Relaxed structures from a DFT study of an O vacancy holding one H in amorphous In-Ga oxide (In:Ga = 1:2)

They can include metastable forms and reference structures, such as a clean host or a free molecule. Learned potentials proposed many of the starting structures, and made any amorphous part.

A periodic cell (Ga48HIn24O107, charge +1), relaxed in HSE06:
180
Lattice="13.0356 0 0 0 13.0356 0 0 0 13.0356" pbc="T T T"
O 3.894 2.745 0.094
O 1.152 6.525 0.148
Ga 10.933 0.697 0.232
O 4.173 10.858 0.194
O 6.397 4.631 0.339
O 6.291 8.877 0.481
O 11.383 2.437 0.581
Ga 0.077 3.091 0.562
O 3.869 5.681 0.725
O 8.893 8.295 0.651
Ga 10.049 9.82 0.774
In 2.818 1.041 0.931
Ga 4.721 4.088 1.037
O 3.425 8.491 1.16
In 5.714 12.088 1.159
O 7.245 2.338 1.407
In 10.322 6.798 1.37
In 2.333 10.319 1.351
Ga 7.841 4.18 1.472
O 0.477 9.329 1.498
O 1.515 12.452 1.74
O 10.975 12.67 1.731
Ga 0.906 5.83 1.829
O 0.997 3.951 1.884
O 10.958 8.704 2.05
O 9.007 10.727 1.971
O 4.355 0.225 2.147
In 7.504 9.255 2.134
O 9.004 5.429 2.163
O 12.167 6.087 2.272
In 4.104 7.001 2.372
O 7.554 12.957 2.416
Ga 9.344 12.436 2.666
O 4.709 3.769 2.838
O 6.08 10.747 2.758
In 12.793 12.731 2.86
O 2.33 1.767 2.965
O 5.937 6.182 3.03
O 2.232 6.272 3.043
Ga 12.457 9.151 3.014
O 12.525 1.741 3.094
Ga 7.639 1.781 3.155
O 2.968 10.665 3.306
O 7.494 3.802 3.428
O 9.503 1.475 3.539
Ga 0.936 2.96 3.474
In 2.803 12.696 3.539
O 4.888 8.398 3.737
Ga 4.607 10.14 3.793
O 12.549 10.857 3.772
O 7.852 8.342 3.935
Ga 8.8 5.164 4.041
Ga 11.107 2.476 4.103
Ga 5.858 4.658 4.15
In 3.887 2.478 4.259
O 9.998 6.647 4.298
O 12.571 3.868 4.441
In 12.005 6.032 4.388
O 12.846 8.001 4.398
In 6.873 12.047 4.37
Ga 6.306 7.393 4.453
O 9.204 12.134 4.523
O 6.731 1.068 4.635
Ga 2.596 5.543 4.71
O 2.187 3.709 4.799
O 9.99 3.897 4.771
O 1.002 12.786 4.787
Ga 9.362 8.202 5.012
O 7.314 5.817 5.192
O 4.275 5.968 5.204
O 3.518 0.629 5.251
O 5.086 11.158 5.263
O 5.331 3.386 5.436
Ga 0.412 11.13 5.394
Ga 9.344 0.696 5.541
O 10.441 9.598 5.5
O 11.11 1.3 5.649
O 1.101 6.063 5.651
O 7.531 10.522 5.691
O 1.533 9.748 5.807
Ga 0.918 7.934 5.969
O 5.938 8.042 6.214
Ga 9.267 10.917 6.171
Ga 1.889 0.748 6.344
O 8.527 2.142 6.4
In 0.379 4.169 6.389
O 11.637 5.545 6.406
O 0.598 2.006 6.611
In 6.464 2.117 6.572
Ga 9.716 3.504 6.585
Ga 6.042 9.88 6.624
O 2.835 7.885 6.706
O 9.017 7.56 6.812
Ga 4.459 7.01 6.88
O 12.407 11.214 6.918
O 9.236 12.559 7.041
Ga 7.416 6.139 7.111
In 4.23 12.545 7.097
Ga 2.774 9.686 7.218
O 2.076 12.097 7.2
Ga 12.006 1.474 7.271
O 8.865 4.945 7.323
Ga 10.271 6.235 7.324
O 6.16 0.244 7.404
O 12.613 8.155 7.37
Ga 11.482 9.652 7.355
O 5.654 5.695 7.547
O 3.229 1.438 7.585
O 4.445 10.464 7.604
O 11.166 3.107 7.692
O 9.75 10.031 7.922
O 7.002 9.811 8.238
O 0.703 4.391 8.368
O 6.332 3.154 8.532
Ga 8.5 8.735 8.481
O 3.326 4.389 8.632
In 0.609 11.433 8.677
In 7.951 12.578 8.685
O 7.595 7.06 8.827
O 4.609 7.886 8.779
O 1.855 9.623 8.843
H 5.487 0.146 8.943
O 12.212 0.58 8.867
Ga 2.986 2.553 8.936
Ga 5.146 4.547 8.91
O 10.681 6.104 9.092
O 8.719 1.513 9.3
In 11.886 4.357 9.332
O 12.125 9.97 9.339
In 0.168 8.05 9.456
Ga 1.833 5.317 9.564
O 2.044 7.152 9.57
O 4.875 12.757 9.588
In 5.787 10.705 9.747
Ga 7.66 2.905 9.805
Ga 6.031 7.365 9.826
Ga 3.253 8.552 9.892
In 10.554 1.031 10.122
O 1.593 2.535 10.178
O 9.342 8.549 10.183
O 13.03 5.871 10.272
O 9.558 12.126 10.339
O 1.516 12.26 10.306
O 4.165 2.575 10.412
O 5.534 5.603 10.425
O 8.158 4.52 10.53
In 9.313 6.434 10.576
In 10.464 10.238 10.614
O 3.892 10.251 10.571
O 10.913 3.111 10.688
O 6.317 8.923 10.843
In 0.634 0.916 10.953
In 5.136 0.953 11.299
O 2.513 4.913 11.31
O 6.864 2.195 11.384
Ga 2.815 11.471 11.48
Ga 2.788 3.113 11.632
O 3.742 7.822 11.63
O 12.694 8.126 11.565
O 11.836 0.384 11.701
Ga 6.842 5.172 11.683
O 7.654 6.828 11.751
Ga 8.243 12.117 11.758
Ga 12.658 6.262 12.032
O 3.369 0.133 12.109
Ga 7.634 8.671 12.194
O 8.628 10.371 12.199
O 10.643 6.04 12.334
Ga 10.71 3.889 12.395
Ga 2.864 6.39 12.405
O 1.553 10.439 12.396
O 6.535 12.632 12.358
O 9.156 0.572 12.633
O 12.513 4.441 12.551
O 11.338 10.292 12.571
O 1.316 2.019 12.74
Ga 13.033 9.504 12.737
Ga 7.995 2.006 12.815
Ga 4.562 9.061 12.826
O 8.989 3.599 13.018

A periodic cell (Ga48HIn24O107, charge +1), relaxed in r2SCAN:
180
Lattice="13.0356 0 0 0 13.0356 0 0 0 13.0356" pbc="T T T"
O 3.86 2.768 0.071
Ga 10.914 0.688 0.232
O 0.996 1.672 0.191
O 1.113 6.539 0.175
O 4.095 10.915 0.232
O 6.37 4.692 0.342
O 6.219 8.975 0.415
O 11.211 2.447 0.668
O 8.82 8.28 0.685
Ga 12.987 3.029 0.786
O 3.832 5.648 0.806
Ga 9.999 9.789 0.797
In 2.815 1.052 1.029
O 3.35 8.381 1.001
Ga 4.729 4.074 1.051
In 5.71 12.144 1.126
In 2.272 10.279 1.322
O 7.176 2.399 1.36
In 10.323 6.801 1.401
Ga 7.823 4.226 1.464
O 0.421 9.258 1.457
O 10.95 12.64 1.724
O 1.573 12.357 1.824
O 1.028 3.972 1.943
Ga 0.898 5.837 1.86
O 8.895 10.736 1.896
O 10.881 8.711 2.122
O 4.364 0.228 2.232
O 8.988 5.447 2.196
In 7.379 9.216 2.182
O 12.16 6.095 2.318
In 4.117 6.994 2.38
O 7.517 13.023 2.36
Ga 9.276 12.42 2.61
O 6.084 10.85 2.739
O 4.726 3.69 2.832
In 12.812 12.758 2.803
O 12.532 1.791 2.999
Ga 12.437 9.134 3.004
O 2.321 1.72 3.06
Ga 7.593 1.8 3.095
O 5.966 6.118 3.074
O 2.211 6.335 3.08
O 2.93 10.504 3.288
O 7.515 3.796 3.445
O 5.242 8.447 3.369
O 9.465 1.492 3.499
Ga 0.988 2.965 3.522
In 2.848 12.566 3.64
Ga 4.621 10.085 3.669
O 12.469 10.869 3.706
Ga 11.1 2.489 4.03
O 7.882 8.365 4.03
Ga 5.876 4.595 4.116
Ga 8.813 5.161 4.079
In 3.942 2.383 4.279
O 10.03 6.624 4.339
O 12.586 3.86 4.436
In 12.049 6.034 4.449
O 12.84 8.033 4.437
In 6.706 12.15 4.405
O 6.5 1.187 4.508
Ga 6.331 7.355 4.508
O 9.077 12.136 4.471
Ga 2.584 5.575 4.743
O 10.018 3.896 4.775
O 0.995 12.743 4.799
O 2.217 3.733 4.856
Ga 9.432 8.201 5.033
O 4.223 6.162 5.186
O 4.946 11.045 5.176
O 3.531 0.607 5.338
O 7.314 5.796 5.287
Ga 0.257 11.128 5.344
Ga 9.343 0.698 5.451
O 11.117 1.261 5.531
O 5.253 3.499 5.479
O 10.409 9.69 5.488
O 1.103 6.09 5.736
O 1.456 9.851 5.812
O 7.396 10.729 5.843
Ga 0.949 8.008 6.013
O 5.787 8.135 6.145
Ga 9.204 10.984 6.14
Ga 1.906 0.676 6.318
O 8.483 2.131 6.281
In 0.402 4.112 6.38
O 0.569 1.927 6.521
In 6.422 2.176 6.521
O 11.69 5.449 6.48
Ga 5.835 9.958 6.518
Ga 9.719 3.433 6.575
O 2.795 8.076 6.752
Ga 4.38 7.08 6.926
O 9.265 7.578 6.851
O 12.311 11.298 6.89
O 9.274 12.63 7.009
Ga 11.977 1.362 7.171
Ga 7.262 5.803 7.223
Ga 2.695 9.961 7.236
O 6.133 0.311 7.316
O 8.875 4.864 7.349
Ga 11.397 9.724 7.335
O 2.122 12.087 7.334
Ga 10.305 6.148 7.373
O 12.56 8.233 7.369
O 5.469 5.641 7.62
O 3.002 1.573 7.705
O 11.146 2.982 7.687
O 4.469 10.581 7.711
In 4.172 12.807 7.79
O 9.646 10.082 7.929
H 7.536 10.464 8.076
O 7.031 9.641 8.168
O 6.454 3.276 8.432
O 0.782 3.986 8.42
Ga 8.615 8.531 8.395
In 7.846 12.777 8.596
O 3.185 4.516 8.678
O 7.546 6.971 8.724
In 0.462 11.623 8.717
O 12.191 0.474 8.765
Ga 2.329 2.831 8.771
O 4.595 7.937 8.757
O 1.832 9.75 8.907
Ga 5.021 4.371 9.044
O 10.714 5.954 9.136
O 8.774 1.574 9.21
In 11.888 4.2 9.345
O 12.044 10.102 9.337
In 0.165 8.267 9.42
O 1.958 7.238 9.491
Ga 1.832 5.434 9.68
Ga 7.711 2.945 9.761
Ga 6.001 7.317 9.779
In 5.735 10.732 9.783
O 4.692 12.598 9.791
Ga 3.221 8.571 9.861
In 10.593 0.981 10.088
O 9.452 8.432 10.072
O 4.408 2.84 10.283
O 0.047 5.661 10.277
O 9.459 12.175 10.34
O 1.544 12.312 10.324
O 5.527 5.588 10.431
O 1.713 2.532 10.518
O 8.176 4.541 10.528
In 9.38 6.383 10.64
In 10.343 10.249 10.59
O 10.87 3.043 10.732
O 6.381 8.903 10.737
O 3.91 10.149 10.754
In 5.106 1.013 11.174
O 6.915 2.162 11.317
In 0.811 0.849 11.352
O 2.611 5.081 11.369
Ga 3.111 3.338 11.509
O 3.798 7.766 11.547
O 12.719 8.059 11.493
Ga 2.848 11.516 11.485
O 11.831 0.357 11.706
Ga 6.842 5.185 11.674
O 7.674 6.832 11.749
Ga 8.237 12.13 11.808
Ga 12.691 6.175 12.019
O 3.292 0.241 12.131
O 8.61 10.334 12.1
Ga 7.579 8.662 12.2
O 6.489 12.582 12.267
Ga 10.707 3.854 12.433
O 10.693 6.029 12.365
O 1.5 10.45 12.355
O 12.522 4.359 12.637
Ga 2.877 6.54 12.551
O 11.279 10.199 12.554
O 9.114 0.568 12.691
Ga 4.496 9.136 12.695
Ga 12.999 9.461 12.684
Ga 7.994 2.048 12.796
O 8.936 3.673 12.988

A periodic cell (Ga48HIn24O107, charge +1), relaxed in HSE06:
180
Lattice="13.0356 0 0 0 13.0356 0 0 0 13.0356" pbc="T T T"
O 1.067 1.801 0.088
O 3.865 2.807 0.07
Ga 10.946 0.521 0.197
O 1.097 6.478 0.167
O 4.086 10.955 0.203
O 6.416 4.661 0.332
O 6.17 8.959 0.415
O 11.29 2.266 0.627
Ga 12.986 3.063 0.74
O 8.759 8.28 0.746
O 3.876 5.691 0.782
Ga 9.975 9.759 0.791
In 2.818 1.109 1.009
Ga 4.747 4.104 1.039
O 3.334 8.479 1.063
In 5.681 12.142 1.125
In 2.253 10.359 1.318
O 7.21 2.36 1.378
In 10.329 6.817 1.414
O 0.417 9.307 1.438
Ga 7.858 4.178 1.454
O 10.959 12.58 1.749
O 1.542 12.441 1.813
O 0.967 3.995 1.939
Ga 0.874 5.86 1.877
O 8.873 10.728 1.876
O 10.878 8.73 2.121
O 4.353 0.259 2.191
O 9.03 5.402 2.169
In 7.361 9.214 2.178
O 12.168 6.162 2.362
In 4.103 7.037 2.353
O 7.523 12.998 2.384
Ga 9.278 12.38 2.622
O 6.058 10.836 2.716
O 4.74 3.696 2.814
In 12.802 12.772 2.836
O 2.304 1.785 3.024
O 12.51 1.788 3.049
Ga 12.438 9.157 2.988
Ga 7.615 1.773 3.118
O 5.925 6.138 3.087
O 2.224 6.334 3.059
O 2.926 10.606 3.268
O 7.525 3.795 3.423
O 5.173 8.453 3.421
O 9.472 1.494 3.524
Ga 0.94 2.988 3.513
In 2.842 12.652 3.605
Ga 4.586 10.107 3.666
O 12.508 10.88 3.712
O 7.846 8.366 4.03
Ga 11.081 2.492 4.064
Ga 5.899 4.589 4.088
Ga 8.818 5.161 4.061
In 3.866 2.486 4.286
O 10.01 6.638 4.308
O 12.558 3.883 4.445
O 12.848 8.073 4.435
In 6.725 12.11 4.378
In 12.034 6.087 4.465
Ga 6.297 7.359 4.516
O 9.105 12.131 4.479
O 6.629 1.127 4.581
Ga 2.565 5.613 4.739
O 2.179 3.774 4.838
O 9.996 3.898 4.793
O 1.006 12.766 4.803
Ga 9.405 8.2 5.025
O 4.199 6.146 5.227
O 4.965 11.047 5.168
O 3.515 0.684 5.284
O 7.307 5.792 5.275
Ga 0.31 11.134 5.339
O 5.289 3.474 5.442
Ga 9.306 0.704 5.465
O 10.39 9.685 5.472
O 11.085 1.277 5.566
O 1.079 6.115 5.717
O 1.505 9.861 5.811
O 7.398 10.712 5.82
Ga 0.951 8.031 6.01
Ga 9.195 10.984 6.137
O 5.772 8.13 6.159
Ga 1.925 0.696 6.307
O 8.478 2.136 6.332
In 0.362 4.151 6.373
O 0.588 1.958 6.539
In 6.416 2.162 6.534
O 11.678 5.495 6.475
Ga 5.838 9.957 6.504
Ga 9.71 3.436 6.587
O 9.296 7.577 6.844
O 2.788 8.064 6.766
Ga 4.372 7.063 6.936
O 12.342 11.285 6.869
O 9.196 12.625 7.011
Ga 11.991 1.396 7.164
Ga 7.248 5.787 7.209
Ga 2.724 9.935 7.245
O 8.868 4.869 7.347
Ga 11.395 9.735 7.299
O 2.13 12.112 7.331
O 6.065 0.369 7.432
Ga 10.291 6.136 7.404
O 12.582 8.271 7.366
O 5.465 5.627 7.636
O 3.013 1.575 7.699
O 11.165 3.018 7.679
O 4.477 10.579 7.71
O 9.653 10.082 7.899
In 4.134 12.802 7.886
O 7.042 9.637 8.15
H 7.544 10.458 8.075
O 0.779 4.032 8.402
Ga 8.623 8.526 8.365
O 6.481 3.283 8.452
In 7.801 12.774 8.615
O 12.185 0.462 8.726
Ga 2.303 2.841 8.726
O 3.192 4.494 8.704
O 7.542 6.976 8.679
In 0.467 11.645 8.694
O 4.581 7.911 8.772
O 1.867 9.753 8.914
Ga 5.029 4.35 9.064
O 10.708 5.901 9.161
O 8.774 1.532 9.258
O 12.051 10.146 9.322
In 11.892 4.177 9.365
In 0.217 8.358 9.389
O 1.931 7.21 9.47
Ga 1.801 5.413 9.684
Ga 6.02 7.295 9.742
Ga 7.733 2.937 9.783
In 5.732 10.681 9.776
Ga 3.216 8.522 9.886
O 4.63 12.526 9.873
O 9.499 8.419 10.008
In 10.603 0.875 10.06
O 4.443 2.812 10.297
O 1.577 12.32 10.283
O 0.044 5.558 10.375
O 5.568 5.579 10.433
O 9.466 12.115 10.351
O 1.717 2.503 10.465
O 8.239 4.524 10.564
In 10.357 10.212 10.583
O 10.947 2.908 10.702
In 9.453 6.425 10.699
O 6.391 8.862 10.718
O 3.917 10.101 10.779
In 5.127 0.992 11.17
In 0.841 0.824 11.339
O 6.931 2.128 11.325
O 2.617 5.028 11.348
O 12.876 8.126 11.445
Ga 3.11 3.284 11.482
Ga 2.893 11.539 11.462
O 3.721 7.757 11.59
O 11.875 0.255 11.673
Ga 6.886 5.187 11.669
O 7.721 6.825 11.758
Ga 8.229 12.072 11.802
Ga 12.633 6.254 12.03
O 3.291 0.281 12.124
O 8.591 10.282 12.09
Ga 7.538 8.637 12.225
O 6.519 12.613 12.314
Ga 10.691 3.558 12.417
O 10.762 6.445 12.385
O 1.487 10.566 12.372
Ga 2.843 6.46 12.518
O 11.258 10.168 12.541
O 9.135 0.492 12.686
Ga 4.441 9.146 12.711
Ga 13.018 9.515 12.661
Ga 7.977 1.945 12.814
O 12.278 4.432 12.754
O 8.967 3.563 12.988
